Relaxed structures: Fm-3m Cs2PbCl6(111) on Fm-3m CaF2(111)

1 cell of Cs2PbCl6(111) on 4 of CaF2(111), with [1-10] along [10-1]; the film is strained by +4.6% and +4.6% in the plane and −2.3% along its normal. The learned potential PET-MAD placed the film on the substrate, for up to three pairs of terminations. DFT then relaxed up to 6 Å on each side of the interface, with the rest of the substrate held and the rest of the film rigid, and the same atoms of each slab alone.

The interface (24 Ca, 24 Cl, 8 Cs, 48 F and 4 Pb atoms), relaxed in r2SCAN+rVV10:
108
Lattice="7.6747 0 0 -3.8374 6.6465 0 0 0 53.76" pbc="T T F"
F 0.004 0.002 6.786
F 3.842 0.002 6.786
F -1.914 3.325 6.786
F 1.923 3.325 6.786
Ca 1.921 1.106 7.595
Ca 5.758 1.106 7.595
Ca 0.002 4.429 7.595
Ca 3.839 4.429 7.595
F 0.004 2.216 8.386
F 3.842 2.216 8.386
F -1.914 5.539 8.386
F 1.923 5.539 8.386
F 1.919 1.107 9.928
F 5.756 1.107 9.928
F 0 4.431 9.928
F 3.838 4.431 9.928
Ca -0.004 2.215 10.712
Ca 3.834 2.215 10.712
Ca -1.922 5.538 10.712
Ca 1.915 5.538 10.712
F 1.919 3.322 11.5
F 5.756 3.322 11.5
F 0 6.645 11.5
F 3.838 6.645 11.5
F 0 2.216 13.071
F 3.837 2.216 13.071
F -1.919 5.539 13.071
F 1.919 5.539 13.071
Ca 0 0 13.855
Ca 3.837 0 13.855
Ca -1.919 3.323 13.855
Ca 1.919 3.323 13.855
F 1.919 1.108 14.638
F 5.756 1.108 14.638
F 0 4.431 14.638
F 3.837 4.431 14.638
F 0 0 16.205
F 3.837 0 16.205
F -1.919 3.323 16.205
F 1.919 3.323 16.205
Ca 1.919 1.108 16.988
Ca 5.756 1.108 16.988
Ca 0 4.431 16.988
Ca 3.837 4.431 16.988
F 0 2.216 17.771
F 3.837 2.216 17.771
F -1.919 5.539 17.771
F 1.919 5.539 17.771
F 1.919 1.098 19.339
F 5.756 1.108 19.339
F -0.009 4.437 19.339
F 3.846 4.437 19.34
Ca -0.013 2.209 20.109
Ca 3.85 2.209 20.109
Ca -1.919 5.54 20.144
Ca 1.919 5.554 20.109
F 1.918 3.324 20.831
F -1.918 3.338 20.931
F -3.826 6.641 20.93
F -0.012 6.641 20.931
F -0.003 2.216 22.429
F 3.84 2.217 22.428
F 1.92 5.544 22.428
F -1.92 5.54 22.551
Ca 1.918 3.325 23.079
Ca 3.848 0.008 23.298
Ca 7.664 0.008 23.299
Ca 5.756 3.313 23.299
F 5.756 1.11 23.976
F 1.92 1.217 24.064
F 0.093 4.382 24.064
F 3.742 4.379 24.068
Cl 3.901 0.047 26.448
Cl 7.628 0.048 26.447
Cl 5.766 3.271 26.444
Cs 1.933 3.333 26.595
Pb 5.765 1.123 27.809
Cl -0.116 2.163 29.313
Cl 3.972 2.159 29.314
Cs -1.904 5.549 29.291
Cl 1.932 5.699 29.314
Cl 1.901 1.002 32.262
Cs 5.774 1.127 32.312
Cl -0.073 4.54 32.266
Cl 3.984 4.481 32.266
Pb -1.899 5.558 33.72
Cs 1.938 3.342 35.132
Cl -1.864 3.47 35.179
Cl -3.725 6.57 35.175
Cl -0.112 6.638 35.177
Cl 0.146 2.266 38.121
Cl 3.765 2.325 38.121
Cl 1.901 5.433 38.117
Cs -1.9 5.558 38.167
Pb 1.938 3.342 39.575
Cs 5.775 1.127 40.986
Cl 1.973 1.255 41.033
Cl 0.112 4.355 41.03
Cl 3.725 4.423 41.032
Cl 3.985 0.082 44.017
Cl 7.576 0.106 44.021
Cl 5.756 3.206 44.014
Cs 1.937 3.347 44.031
Pb 5.774 1.133 45.509
Cs -1.893 5.556 46.709
Cl -0.087 2.204 46.923
Cl 3.937 2.176 46.917
Cl 1.944 5.674 46.926

The strained slab of Fm-3m Cs2PbCl6(111) alone (24 Cl, 8 Cs and 4 Pb atoms), relaxed in r2SCAN+rVV10:
36
Lattice="7.6747 0 0 -3.8374 6.6465 0 0 0 33.6" pbc="T T F"
Cl 5.758 3.258 6.547
Cl 3.949 0.067 6.553
Cl 7.618 0.094 6.551
Cs 1.949 3.356 6.769
Pb 5.777 1.141 7.95
Cs -1.895 5.565 9.418
Cl -0.108 2.196 9.45
Cl 3.973 2.165 9.455
Cl 1.958 5.713 9.455
Cl 1.908 1.005 12.411
Cl -0.066 4.544 12.415
Cl 3.99 4.485 12.415
Cs 5.781 1.13 12.46
Pb -1.893 5.562 13.868
Cs 1.944 3.346 15.28
Cl -1.858 3.474 15.327
Cl -3.719 6.574 15.324
Cl -0.105 6.642 15.325
Cl 0.153 2.269 18.27
Cl 3.771 2.328 18.27
Cl 1.908 5.436 18.265
Cs -1.894 5.561 18.315
Pb 1.945 3.346 19.723
Cs 5.781 1.13 21.135
Cl 1.98 1.258 21.182
Cl 0.119 4.358 21.178
Cl 3.732 4.426 21.18
Cl 3.992 0.085 24.166
Cl 7.583 0.11 24.17
Cl 5.763 3.21 24.163
Cs 1.944 3.351 24.179
Pb 5.78 1.137 25.658
Cs -1.886 5.56 26.858
Cl -0.08 2.208 27.072
Cl 3.944 2.179 27.066
Cl 1.951 5.677 27.074
